Relaxed structures from a DFT study of these cases:
- methoxo(methyl)bis(methylcyclopentadienyl)hafnium adsorbed on a full inhibitor layer of ethanol (bound by EtOH → C2H5O* + ½ H2; 6.7 per nm²) on bare W(110)
- the reaction Hf(MeCp)2Me(OMe) → C14H19HfO* + H* (by C-H scission; Hf(MeCp)2Me(OMe) = methoxo(methyl)bis(methylcyclopentadienyl)hafnium) at a full inhibitor layer of ethanol (bound by EtOH → C2H5O* + ½ H2; 6.7 per nm²) on bare W(110)
- the reaction Hf(MeCp)2Me(OMe) → Hf(MeCp)2(OMe)* + Me* (Hf(MeCp)2Me(OMe) = methoxo(methyl)bis(methylcyclopentadienyl)hafnium) at a full inhibitor layer of ethanol (bound by EtOH → C2H5O* + ½ H2; 6.7 per nm²) on bare W(110)
- the reaction [C2H5O]* + Hf(MeCp)2Me(OMe) → Me* + [C2H5O]Hf(MeCp)2(OMe) (Hf(MeCp)2Me(OMe) = methoxo(methyl)bis(methylcyclopentadienyl)hafnium) at a full inhibitor layer of ethanol (bound by EtOH → C2H5O* + ½ H2; 6.7 per nm²) on bare W(110)
- methoxo(methyl)bis(methylcyclopentadienyl)hafnium adsorbed on a full inhibitor layer of ethanol (bound by EtOH → C2H5O* + ½ H2; 6.7 per nm²), less one molecule per cell, on bare W(110)
- the reaction Hf(MeCp)2Me(OMe) → C14H19HfO* + H* (by C-H scission; Hf(MeCp)2Me(OMe) = methoxo(methyl)bis(methylcyclopentadienyl)hafnium) at a full inhibitor layer of ethanol (bound by EtOH → C2H5O* + ½ H2; 6.7 per nm²), less one molecule per cell, on bare W(110)
- the reaction Hf(MeCp)2Me(OMe) → Hf(MeCp)2(OMe)* + Me* (Hf(MeCp)2Me(OMe) = methoxo(methyl)bis(methylcyclopentadienyl)hafnium) at a full inhibitor layer of ethanol (bound by EtOH → C2H5O* + ½ H2; 6.7 per nm²), less one molecule per cell, on bare W(110)
- the reaction [C2H5O]* + Hf(MeCp)2Me(OMe) → Me* + [C2H5O]Hf(MeCp)2(OMe) (Hf(MeCp)2Me(OMe) = methoxo(methyl)bis(methylcyclopentadienyl)hafnium) at a full inhibitor layer of ethanol (bound by EtOH → C2H5O* + ½ H2; 6.7 per nm²), less one molecule per cell, on bare W(110)

They can include metastable forms and reference structures, such as a clean host or a free molecule. Learned potentials proposed many of the starting structures, and made any amorphous part.

A slab (C32H65HfO10W84), relaxed in r2SCAN+rVV10 with the first 42 atoms held:
192
Lattice="12.9382 0 0 -5.9863 11.47 0 0 0 30" pbc="T T F"
W 3.862 0.273 6
W 11.586 0.819 6
W 6.373 1.365 6
W 1.159 1.912 6
W 8.883 2.458 6
W 3.669 3.004 6
W -1.545 3.55 6
W 6.179 4.096 6
W 0.965 4.643 6
W 8.69 5.189 6
W 3.476 5.735 6
W -1.738 6.281 6
W 5.986 6.827 6
W 0.772 7.374 6
W 8.497 7.92 6
W 3.283 8.466 6
W -1.931 9.012 6
W 5.793 9.558 6
W 0.579 10.104 6
W -4.635 10.651 6
W 3.09 11.197 6
W 0 0 8.235
W 7.724 0.546 8.235
W 2.51 1.092 8.235
W 10.235 1.639 8.235
W 5.021 2.185 8.235
W -0.193 2.731 8.235
W 7.531 3.277 8.235
W 2.317 3.823 8.235
W 10.042 4.37 8.235
W 4.828 4.916 8.235
W -0.386 5.462 8.235
W 7.338 6.008 8.235
W 2.124 6.554 8.235
W -3.09 7.101 8.235
W 4.635 7.647 8.235
W -0.579 8.193 8.235
W 7.145 8.739 8.235
W 1.931 9.285 8.235
W -3.283 9.832 8.235
W 4.441 10.378 8.235
W -0.772 10.924 8.235
W 3.863 0.278 10.489
W 11.574 0.799 10.482
W 6.372 1.387 10.472
W 1.162 1.92 10.468
W 8.885 2.468 10.46
W 3.67 3.016 10.496
W -1.549 3.543 10.475
W 6.182 4.095 10.48
W 0.965 4.651 10.468
W 8.701 5.191 10.484
W 3.488 5.764 10.475
W -1.728 6.295 10.47
W 6 6.834 10.465
W 0.77 7.382 10.476
W 8.507 7.904 10.471
W 3.291 8.483 10.465
W -1.93 9.007 10.477
W 5.771 9.521 10.522
W 0.569 10.096 10.461
W -4.644 10.637 10.458
W 3.095 11.191 10.481
W 7.713 0.591 12.514
W 0.078 0.035 12.615
W 2.424 1.01 12.602
W -0.254 2.653 12.61
W 10.086 4.374 12.572
W 4.805 4.943 12.562
W 2.166 6.541 12.564
W 7.117 8.655 12.597
W -3.221 9.838 12.649
W -0.831 10.942 12.642
W 10.266 1.681 12.715
W 7.477 3.28 12.697
W 2.351 3.888 12.718
W -0.318 5.483 12.664
W 7.38 6.033 12.673
W -3.075 7.097 12.69
W -0.52 8.153 12.668
W 1.934 9.351 12.671
W 4.319 10.389 12.75
W 5.074 2.201 12.765
W 4.6 7.639 12.902
O 3.127 2.361 14.046
O 6.375 10.081 14.027
O 0.357 3.959 14.137
O 10.322 0.335 14.334
O 7.323 4.686 14.339
O -3.394 8.537 14.327
O 0.702 8.856 14.329
O 5.199 0.731 14.351
O 4.609 7.64 14.825
H 7.046 0.091 14.951
H 1.475 7.081 15.052
H -1.598 9.017 15.224
C 6.22 0.709 15.34
H 9.162 4.61 15.294
H -1.223 3.903 15.441
H 5.221 5.775 15.436
C 1.037 8.023 15.434
C 6.665 9.896 15.436
H 6.606 1.723 15.486
C 3.019 2.192 15.476
C -0.134 3.778 15.485
C 8.132 4.964 15.479
C -2.639 8.812 15.508
H 7.427 9.112 15.508
H 2.706 11.273 15.468
H 1.114 0.041 15.578
C 9.697 0.209 15.601
H 8.192 6.051 15.594
H 3.294 1.158 15.686
H 1.968 2.332 15.732
H 9.172 2.272 15.66
H 0.067 2.74 15.769
C 4.661 6.644 15.815
H 4.95 3.03 15.937
H 3.631 4.193 15.938
H 0.101 7.756 15.939
H 2.934 8.91 15.875
H 5.749 9.519 15.889
H -3.039 9.737 15.947
H 12.393 0.491 15.987
H 3.631 6.307 16.006
H -2.365 6.744 16.031
C -5.783 11.171 16.076
C 3.901 3.172 16.203
H 0.128 5.763 16.247
H 4.268 10.934 16.179
C 9.668 1.54 16.303
H 1.585 4.765 16.327
C 0.499 4.759 16.438
C 1.993 8.699 16.385
H 10.683 1.896 16.491
C -2.713 7.671 16.498
H -0.642 10.577 16.484
C 5.722 0.119 16.641
H 7.476 3.247 16.609
C 7.546 4.329 16.721
H 1.57 9.627 16.772
H 6.548 4.718 16.922
H -3.733 7.52 16.858
H 6.342 7.385 16.961
H 4.932 0.73 17.081
C 5.283 7.155 17.1
H -5.564 10.989 17.133
H 2.197 8.036 17.231
H 9.137 1.478 17.257
H 3.785 3.046 17.284
H 6.545 0.077 17.358
H -2.076 7.887 17.361
H 0.252 4.489 17.466
H 4.773 8.055 17.451
H 8.177 4.538 17.591
H 10.397 3.649 17.914
H 5.201 6.396 17.882
H -0.486 1.938 18.194
H 5.159 11.233 18.154
H 6.746 2.542 18.742
C 10.992 3.51 18.806
H 2.593 10.945 18.869
C -0.875 2.597 18.957
C 4.792 11.121 19.162
H 6.887 0.962 19.535
C 3.439 10.957 19.542
C 7.092 2.035 19.651
H -3.004 6.123 19.69
O 8.441 2.285 19.873
C -2.136 4.193 20.029
H 8.765 4.859 20.082
C -0.39 2.716 20.282
C 9.767 5.234 20.304
C 5.579 11.086 20.34
Hf 10.22 1.728 20.408
H 6.653 11.176 20.389
H 6.494 2.402 20.494
H 0.423 2.157 20.718
C -1.175 3.69 20.939
C 3.374 10.842 20.949
H 9.789 5.541 21.35
C 4.704 10.928 21.436
H 1.352 11.324 21.528
H 1.756 9.613 21.621
C 2.149 10.621 21.776
H -1.069 4 21.967
H 4.987 10.887 22.477
C 9.89 2.126 22.602
H 9.568 3.164 22.738
H 2.372 10.731 22.836
H 9.093 1.488 22.996
H 10.768 1.976 23.238

A slab (C32H65HfO10W84), relaxed in r2SCAN+rVV10 with the first 42 atoms held:
192
Lattice="12.9382 0 0 -5.9863 11.47 0 0 0 30" pbc="T T F"
W 3.862 0.273 6
W 11.586 0.819 6
W 6.373 1.365 6
W 1.159 1.912 6
W 8.883 2.458 6
W 3.669 3.004 6
W -1.545 3.55 6
W 6.179 4.096 6
W 0.965 4.643 6
W 8.69 5.189 6
W 3.476 5.735 6
W -1.738 6.281 6
W 5.986 6.827 6
W 0.772 7.374 6
W 8.497 7.92 6
W 3.283 8.466 6
W -1.931 9.012 6
W 5.793 9.558 6
W 0.579 10.104 6
W -4.635 10.651 6
W 3.09 11.197 6
W 0 0 8.235
W 7.724 0.546 8.235
W 2.51 1.092 8.235
W 10.235 1.639 8.235
W 5.021 2.185 8.235
W -0.193 2.731 8.235
W 7.531 3.277 8.235
W 2.317 3.823 8.235
W 10.042 4.37 8.235
W 4.828 4.916 8.235
W -0.386 5.462 8.235
W 7.338 6.008 8.235
W 2.124 6.554 8.235
W -3.09 7.101 8.235
W 4.635 7.647 8.235
W -0.579 8.193 8.235
W 7.145 8.739 8.235
W 1.931 9.285 8.235
W -3.283 9.832 8.235
W 4.441 10.378 8.235
W -0.772 10.924 8.235
W 3.861 0.28 10.478
W 11.581 0.805 10.491
W 6.375 1.388 10.478
W 1.162 1.908 10.464
W 8.881 2.451 10.464
W 3.667 3.016 10.471
W -1.541 3.539 10.475
W 6.185 4.107 10.477
W 0.961 4.642 10.469
W 8.694 5.181 10.467
W 3.496 5.774 10.462
W -1.716 6.301 10.475
W 6.001 6.855 10.468
W 0.778 7.377 10.476
W 8.503 7.904 10.471
W 3.288 8.488 10.469
W -1.932 9.004 10.478
W 5.771 9.531 10.517
W 0.571 10.088 10.479
W -4.639 10.642 10.471
W 3.086 11.196 10.493
W 4.849 4.982 12.548
W 0.07 0.054 12.623
W 7.635 0.64 12.592
W 2.463 1.003 12.634
W 2.419 3.827 12.604
W 10.072 4.372 12.555
W 2.139 6.505 12.555
W -3.086 7.053 12.62
W 7.139 8.684 12.63
W -0.824 10.935 12.574
W 10.238 1.677 12.693
W 5.057 2.271 12.735
W -0.234 2.678 12.662
W 7.495 3.349 12.701
W -0.308 5.435 12.708
W 7.396 6.07 12.701
W 1.897 9.328 12.671
W -3.206 9.844 12.654
W 4.317 10.391 12.746
W -0.541 8.132 12.76
W 4.584 7.645 12.88
O 6.245 10.123 14.015
O 5.847 0.747 14.123
O 3.173 2.36 14.088
O -2.315 8.28 14.153
O 10.209 0.339 14.342
O -0.036 4.016 14.316
O 7.314 4.705 14.345
O 0.73 8.873 14.402
O 4.547 7.649 14.819
H 8.283 0.539 15.036
H 2.338 7.871 15.235
H -1.849 3.975 15.293
H 9.115 4.485 15.323
C 9.286 0.281 15.415
H 5.155 5.778 15.424
H 0.77 7.077 15.431
C 1.277 8.047 15.449
H 1.68 2.483 15.481
C 2.774 2.476 15.477
C -0.781 3.827 15.517
C 8.082 4.799 15.537
H -2.364 6.736 15.503
C -2.367 7.832 15.525
C 6.313 10.093 15.464
H -4.796 11.217 15.527
H -2.226 11.218 15.527
C 5.685 0.717 15.557
H 2.946 4.619 15.615
H -0.845 10.134 15.649
H 8.458 8.038 15.693
H 6.732 9.127 15.743
H -0.265 0.717 15.756
H -0.666 2.782 15.827
H 8.12 5.848 15.85
C 5.207 6.825 15.752
H 6.278 7.079 15.765
H 5.29 10.13 15.839
H 3.247 10.716 15.776
H 5.342 1.709 15.865
H 6.672 0.559 16
H 3.113 1.579 15.998
H 4.43 3.743 16.003
H -1.446 8.166 16.008
C -1.242 11.091 15.983
C -5.786 11.228 15.992
H 9.749 2.253 16.087
C 3.342 3.724 16.103
C -3.586 8.361 16.229
H 7.388 2.906 16.267
H -0.51 5.799 16.341
H -3.576 9.451 16.267
C 9.695 1.243 16.502
C 7.462 3.938 16.615
C -0.315 4.761 16.611
H 1.519 9.741 16.748
H 0.757 4.65 16.787
C 1.146 8.715 16.803
H 10.676 0.982 16.905
H 6.46 4.294 16.865
H 3.554 6.666 17.126
C 4.597 6.987 17.129
H -5.664 11.133 17.076
H -1.34 11.079 17.074
H 3.086 3.752 17.166
H 0.117 8.753 17.165
H 8.975 1.239 17.322
H -3.627 7.974 17.251
H 8.068 3.955 17.524
H -0.843 4.54 17.542
H 4.633 8.03 17.453
H 1.743 8.173 17.541
H 5.139 6.383 17.862
H 3.113 10.286 18.203
H 7 0.059 18.384
H 6.539 1.772 18.386
H 10.072 3.187 18.414
H 5.697 10.892 18.532
H -0.642 1.76 18.849
C 6.867 0.942 19.025
C 3.658 10.243 19.134
C 5.02 10.58 19.31
C 10.513 2.982 19.379
C 11.674 2.208 19.61
H 6.062 0.722 19.737
O 8.038 1.27 19.694
H 1.056 9.666 19.828
H 7.973 3.942 20.159
C 3.118 9.866 20.384
Hf 9.741 0.874 20.531
C 9.993 3.406 20.625
H 8.993 5.301 20.645
C 1.725 9.393 20.644
H 1.701 8.304 20.737
C 5.334 10.405 20.68
C 8.776 4.245 20.832
C -1.054 2.151 21.008
H 6.296 10.572 21.14
C 4.16 9.976 21.339
H -0.25 1.638 21.512
C 10.845 2.881 21.628
H 1.322 9.808 21.569
H 8.408 4.16 21.855
H 4.065 9.769 22.394
C 8.928 0.87 22.633
H 10.714 3.016 22.691
H 8.169 0.091 22.76
H 8.441 1.829 22.843
H 9.679 0.713 23.414

A slab (C18H45O9W84), relaxed in r2SCAN+rVV10 with the first 42 atoms held:
156
Lattice="12.9382 0 0 -5.9863 11.47 0 0 0 25" pbc="T T F"
W 3.862 0.273 6
W 11.586 0.819 6
W 6.373 1.365 6
W 1.159 1.912 6
W 8.883 2.458 6
W 3.669 3.004 6
W -1.545 3.55 6
W 6.179 4.096 6
W 0.965 4.643 6
W 8.69 5.189 6
W 3.476 5.735 6
W -1.738 6.281 6
W 5.986 6.827 6
W 0.772 7.374 6
W 8.497 7.92 6
W 3.283 8.466 6
W -1.931 9.012 6
W 5.793 9.558 6
W 0.579 10.104 6
W -4.635 10.651 6
W 3.09 11.197 6
W 0 0 8.235
W 7.724 0.546 8.235
W 2.51 1.092 8.235
W 10.235 1.639 8.235
W 5.021 2.185 8.235
W -0.193 2.731 8.235
W 7.531 3.277 8.235
W 2.317 3.823 8.235
W 10.042 4.37 8.235
W 4.828 4.916 8.235
W -0.386 5.462 8.235
W 7.338 6.008 8.235
W 2.124 6.554 8.235
W -3.09 7.101 8.235
W 4.635 7.647 8.235
W -0.579 8.193 8.235
W 7.145 8.739 8.235
W 1.931 9.285 8.235
W -3.283 9.832 8.235
W 4.441 10.378 8.235
W -0.772 10.924 8.235
W 3.861 0.28 10.477
W 11.58 0.804 10.49
W 6.375 1.387 10.478
W 1.163 1.906 10.463
W 8.881 2.451 10.463
W 3.667 3.015 10.472
W -1.541 3.539 10.473
W 6.184 4.107 10.476
W 0.96 4.642 10.468
W 8.694 5.181 10.466
W 3.495 5.774 10.462
W -1.716 6.301 10.474
W 6 6.855 10.467
W 0.778 7.377 10.476
W 8.503 7.904 10.47
W 3.288 8.489 10.47
W -1.932 9.004 10.477
W 5.771 9.531 10.519
W 0.573 10.087 10.48
W -4.64 10.642 10.471
W 3.086 11.196 10.493
W 4.847 4.98 12.547
W 0.067 0.054 12.625
W 7.635 0.64 12.594
W 2.464 1.002 12.633
W 2.417 3.827 12.603
W 10.071 4.371 12.553
W 2.136 6.505 12.554
W -3.086 7.054 12.619
W 7.138 8.683 12.631
W -0.824 10.934 12.573
W 10.239 1.676 12.695
W 5.055 2.269 12.737
W -0.232 2.677 12.658
W 7.494 3.348 12.698
W -0.309 5.433 12.708
W 7.395 6.07 12.698
W 1.895 9.327 12.674
W -3.206 9.845 12.653
W -0.54 8.134 12.762
W 4.316 10.399 12.751
W 4.581 7.643 12.876
O 6.233 10.118 14.009
O 5.853 0.739 14.124
O 3.173 2.358 14.088
O -2.316 8.278 14.154
O -0.038 4.009 14.316
O 7.321 4.703 14.341
O 10.206 0.361 14.36
O 0.738 8.873 14.41
O 4.544 7.631 14.816
H 8.314 0.742 15.062
H 2.338 7.851 15.235
H -1.859 3.911 15.276
H 9.146 4.556 15.287
C 9.26 0.302 15.418
H 5.165 5.758 15.402
H 0.763 7.069 15.422
H 1.679 2.454 15.482
C 2.773 2.469 15.476
C -0.788 3.799 15.508
C 8.097 4.786 15.528
H -2.383 6.73 15.498
C -2.379 7.825 15.524
C 1.279 8.035 15.451
C 6.274 10.072 15.46
H -2.244 11.225 15.502
C 5.689 0.682 15.559
H 2.911 4.616 15.599
H -0.885 10.113 15.615
H -4.843 11.201 15.625
H -0.329 0.696 15.738
C 5.211 6.803 15.737
H 8.446 8.041 15.675
H 6.706 9.111 15.735
H 3.08 10.719 15.656
H -0.643 2.758 15.822
H 6.281 7.062 15.751
H 5.242 10.084 15.81
H 5.373 1.677 15.885
H 8.065 5.817 15.895
H 6.67 0.484 15.998
H 3.131 1.582 16
H 4.405 3.765 16.007
H -1.461 8.152 16.015
C -1.265 11.072 15.961
C 7.077 11.216 16.021
C 3.317 3.73 16.097
H 7.557 2.812 16.16
C -3.601 8.357 16.221
H -0.556 5.781 16.317
H -3.587 9.447 16.264
H 9.953 2.104 16.36
C 9.753 1.065 16.628
C 7.552 3.827 16.562
C -0.361 4.748 16.604
H 6.526 4.09 16.828
H 0.705 4.647 16.815
C 1.151 8.679 16.817
H 1.609 9.671 16.824
H 10.668 0.625 17.026
H 3.56 6.626 17.11
C 4.603 6.947 17.117
H 0.115 8.783 17.14
H -1.369 11.046 17.05
H 7.116 11.141 17.112
H 3.051 3.762 17.157
H -3.653 7.965 17.24
H 8.994 1.051 17.415
H 4.638 7.988 17.449
H 8.163 3.846 17.468
H -0.919 4.533 17.52
H 1.672 8.063 17.555
H 5.147 6.333 17.84

A slab (C18H45O9W84), relaxed in r2SCAN+rVV10 with the first 42 atoms held:
156
Lattice="12.9382 0 0 -5.9863 11.47 0 0 0 25" pbc="T T F"
W 3.862 0.273 6
W 11.586 0.819 6
W 6.373 1.365 6
W 1.159 1.912 6
W 8.883 2.458 6
W 3.669 3.004 6
W -1.545 3.55 6
W 6.179 4.096 6
W 0.965 4.643 6
W 8.69 5.189 6
W 3.476 5.735 6
W -1.738 6.281 6
W 5.986 6.827 6
W 0.772 7.374 6
W 8.497 7.92 6
W 3.283 8.466 6
W -1.931 9.012 6
W 5.793 9.558 6
W 0.579 10.104 6
W -4.635 10.651 6
W 3.09 11.197 6
W 0 0 8.235
W 7.724 0.546 8.235
W 2.51 1.092 8.235
W 10.235 1.639 8.235
W 5.021 2.185 8.235
W -0.193 2.731 8.235
W 7.531 3.277 8.235
W 2.317 3.823 8.235
W 10.042 4.37 8.235
W 4.828 4.916 8.235
W -0.386 5.462 8.235
W 7.338 6.008 8.235
W 2.124 6.554 8.235
W -3.09 7.101 8.235
W 4.635 7.647 8.235
W -0.579 8.193 8.235
W 7.145 8.739 8.235
W 1.931 9.285 8.235
W -3.283 9.832 8.235
W 4.441 10.378 8.235
W -0.772 10.924 8.235
W 8.887 2.459 10.447
W 3.859 0.265 10.497
W 11.577 0.804 10.482
W 6.377 1.374 10.459
W 1.163 1.908 10.483
W 3.661 3.001 10.484
W -1.546 3.545 10.474
W 6.185 4.107 10.458
W 0.959 4.635 10.48
W 8.697 5.195 10.475
W 3.485 5.756 10.478
W -1.729 6.295 10.469
W 5.993 6.838 10.466
W 0.762 7.366 10.48
W 8.502 7.912 10.475
W 3.283 8.473 10.475
W -1.934 9.009 10.483
W 5.766 9.525 10.52
W 0.568 10.083 10.463
W -4.637 10.649 10.472
W 3.093 11.182 10.478
W 7.711 0.555 12.52
W 10.03 4.383 12.543
W 0.06 0.052 12.621
W 5.096 2.214 12.628
W -0.3 2.696 12.646
W 4.81 4.882 12.575
W 2.119 6.467 12.576
W 7.088 8.664 12.592
W 2.41 1.028 12.697
W 10.245 1.656 12.687
W 7.488 3.273 12.68
W 2.41 3.812 12.686
W -0.36 5.446 12.704
W 7.352 6.04 12.663
W -3.101 7.102 12.691
W -0.541 8.147 12.662
W 1.919 9.324 12.67
W -3.227 9.848 12.654
W -0.808 10.948 12.667
W 4.321 10.359 12.751
W 4.576 7.615 12.886
O 6.36 10.114 14.044
O 10.154 0.335 14.33
O 4.924 0.912 14.264
O 2.488 2.441 14.283
O -0.26 4.051 14.316
O 7.255 4.663 14.307
O -3.376 8.514 14.325
O 0.756 8.677 14.324
O 4.525 7.616 14.821
H 8.173 0.205 14.927
H 1.764 6.936 14.908
H 10.766 3.712 14.993
H 6.666 1.537 15.156
H 0.751 2.013 15.276
C 1.102 7.726 15.33
H -1.57 8.475 15.341
H -4.982 10.14 15.312
C 9.19 0.231 15.368
C -1.157 3.865 15.404
H 9.021 4.483 15.358
C 6.882 9.951 15.386
C 5.657 1.208 15.45
C 1.761 2.366 15.51
C 8.007 4.881 15.5
H 6.26 6.751 15.469
C -2.612 8.783 15.502
H 4.822 5.743 15.603
H 8.115 5.96 15.65
H 0.188 7.22 15.643
C 5.196 6.771 15.731
H 6.732 8.902 15.654
H -2.597 9.868 15.653
H 9.178 2.317 15.824
H -1.437 5.936 15.839
H 0.107 10.618 15.789
H 5.173 2.067 15.927
H -0.894 2.93 15.911
H 1.692 3.379 15.921
H 3.328 10.729 15.855
H 2.553 0.44 16.007
H 12.288 0.435 16.047
H 2.765 8.761 16.196
C 9.321 1.37 16.347
C 5.72 0.004 16.356
C -1.131 5.027 16.362
C 6.249 10.871 16.393
C 2.408 1.413 16.485
H 7.224 3.167 16.543
C 1.791 8.379 16.501
H -3.204 7.008 16.577
H 5.209 10.613 16.577
C 7.331 4.239 16.692
C -3.203 8.089 16.71
H 10.307 1.374 16.813
H 3.373 1.779 16.834
H 6.338 4.658 16.85
H -0.131 5.175 16.777
H -1.248 11.225 16.76
H -4.23 8.414 16.889
H 1.185 9.187 16.912
H 8.567 1.282 17.132
H 6.397 0.192 17.194
H -1.826 4.848 17.186
C 5.022 7.228 17.169
H 1.944 7.636 17.286
H 5.247 8.292 17.265
H 6.797 10.786 17.336
H 1.755 1.282 17.351
H 4.007 7.063 17.527
H 7.928 4.404 17.593
H -2.608 8.323 17.597
H 5.706 6.678 17.819

A slab (C32H65HfO10W84), relaxed in r2SCAN+rVV10 with the first 42 atoms held:
192
Lattice="12.9382 0 0 -5.9863 11.47 0 0 0 30" pbc="T T F"
W 3.862 0.273 6
W 11.586 0.819 6
W 6.373 1.365 6
W 1.159 1.912 6
W 8.883 2.458 6
W 3.669 3.004 6
W -1.545 3.55 6
W 6.179 4.096 6
W 0.965 4.643 6
W 8.69 5.189 6
W 3.476 5.735 6
W -1.738 6.281 6
W 5.986 6.827 6
W 0.772 7.374 6
W 8.497 7.92 6
W 3.283 8.466 6
W -1.931 9.012 6
W 5.793 9.558 6
W 0.579 10.104 6
W -4.635 10.651 6
W 3.09 11.197 6
W 0 0 8.235
W 7.724 0.546 8.235
W 2.51 1.092 8.235
W 10.235 1.639 8.235
W 5.021 2.185 8.235
W -0.193 2.731 8.235
W 7.531 3.277 8.235
W 2.317 3.823 8.235
W 10.042 4.37 8.235
W 4.828 4.916 8.235
W -0.386 5.462 8.235
W 7.338 6.008 8.235
W 2.124 6.554 8.235
W -3.09 7.101 8.235
W 4.635 7.647 8.235
W -0.579 8.193 8.235
W 7.145 8.739 8.235
W 1.931 9.285 8.235
W -3.283 9.832 8.235
W 4.441 10.378 8.235
W -0.772 10.924 8.235
W 3.871 0.279 10.484
W 11.583 0.815 10.487
W 6.375 1.384 10.472
W 1.152 1.909 10.465
W 8.885 2.469 10.452
W 3.674 3.017 10.489
W -1.544 3.542 10.478
W 6.191 4.101 10.474
W 0.955 4.651 10.462
W 8.699 5.198 10.478
W 3.487 5.757 10.462
W -1.734 6.294 10.46
W 5.991 6.84 10.478
W 0.762 7.381 10.467
W 8.502 7.917 10.489
W 3.282 8.465 10.458
W -1.931 9.014 10.482
W 5.774 9.533 10.522
W 0.571 10.093 10.466
W -4.646 10.641 10.475
W 3.088 11.191 10.478
W 7.715 0.592 12.523
W 10.072 4.372 12.544
W 2.441 1.023 12.591
W 2.347 3.832 12.65
W 4.828 4.97 12.576
W 2.198 6.512 12.564
W 7.119 8.689 12.649
W 0.094 0.045 12.676
W 10.253 1.654 12.696
W 5.092 2.217 12.74
W -0.223 2.688 12.652
W 7.492 3.292 12.699
W -0.345 5.454 12.68
W 7.381 6.04 12.668
W -3.068 7.109 12.686
W -0.515 8.136 12.654
W 1.923 9.307 12.687
W -3.166 9.847 12.655
W 4.297 10.369 12.652
W -0.79 10.947 12.666
W 4.688 7.703 12.905
O 3.157 2.343 14.032
O 7.098 10.117 14.245
O 10.387 0.231 14.316
O 5.282 0.811 14.332
O 0.029 4.058 14.305
C 3.055 5.171 14.316
O -3.306 8.504 14.31
O 7.512 4.67 14.353
O 0.668 8.784 14.355
H 2.786 6.241 14.55
H 4.139 5.106 14.626
O 4.756 7.526 14.834
H 7.153 1.282 15.063
H 9.413 4.288 15.075
H 2.531 4.615 15.1
H 2.548 11.287 15.113
H -1.611 3.227 15.229
H 0.898 6.919 15.194
H 1.913 0.436 15.446
C 6.141 1.054 15.437
C 8.508 4.859 15.356
H 8.799 5.917 15.38
H -1.792 9.414 15.382
H 5.44 9.658 15.364
C 9.546 0.08 15.458
C 2.946 2.296 15.463
C -0.694 3.766 15.506
H 6.654 7.172 15.534
H -1.914 7.658 15.548
C 0.844 7.969 15.515
C -2.498 8.581 15.487
C 6.482 9.934 15.524
H 5.582 5.801 15.6
H 9.192 2.174 15.688
H 2.04 2.876 15.666
H -1.645 5.669 15.661
C 5.613 6.89 15.75
H 2.967 8.293 15.736
H 3.627 0.279 15.796
H 0.402 10.445 15.809
H 12.391 0.587 15.857
H 5.797 1.972 15.931
H 3.794 2.802 15.935
C 2.753 0.895 15.97
H 6.979 9.08 15.986
H 3.916 10.691 16.035
H -0.08 3.076 16.098
H -0.059 8.067 16.125
C 9.536 1.335 16.296
C -1.031 5.014 16.283
C 2.056 8.345 16.332
C 6.592 11.143 16.425
C 0.18 11.345 16.381
H -0.138 5.561 16.585
H 10.531 1.567 16.677
H 7.587 3.407 16.662
C 7.999 4.415 16.71
C -3.346 8.746 16.726
H -3.899 9.685 16.696
H -4.058 7.921 16.826
H 1.964 9.343 16.758
H -5.37 11.215 16.899
H -0.775 11.203 16.892
H 2.531 0.94 17.042
H 6.94 0.011 17.141
H 8.862 1.223 17.15
H 7.215 5.082 17.069
H -1.591 4.755 17.186
C 5.234 7.226 17.181
H 2.145 7.635 17.161
H 5.845 11.071 17.221
H 5.161 8.306 17.326
H 8.811 4.42 17.442
H 4.269 6.785 17.437
H 4.944 4.232 17.511
H 1.479 4.43 17.546
H -2.704 8.752 17.612
H 5.986 6.834 17.87
H 0.333 1.865 18.022
H 5.355 1.632 18.099
C 5.074 3.812 18.498
H -1.113 2.675 18.622
C 1.479 4.373 18.624
C 5.338 2.448 18.805
C -0.115 2.326 18.904
H -2.319 11.083 18.929
H -4.072 10.875 19.097
H 2.717 6.134 19.22
C 0.722 3.451 19.414
C 2.099 5.3 19.512
C -3.18 11.298 19.576
H -0.229 1.549 19.661
C 5.11 4.532 19.719
O 2.651 1.194 19.783
Hf 3.146 3.065 19.798
H 4.97 5.595 19.831
C 5.498 2.313 20.197
H 5.725 0.184 20.272
H -3.029 10.777 20.529
C 5.314 3.603 20.781
C 0.957 3.766 20.768
C 1.816 4.898 20.837
C 5.773 1.046 20.938
H 6.77 1.069 21.385
H 0.567 3.216 21.613
H 5.056 0.887 21.747
H 2.156 5.382 21.74
H 5.437 3.847 21.825
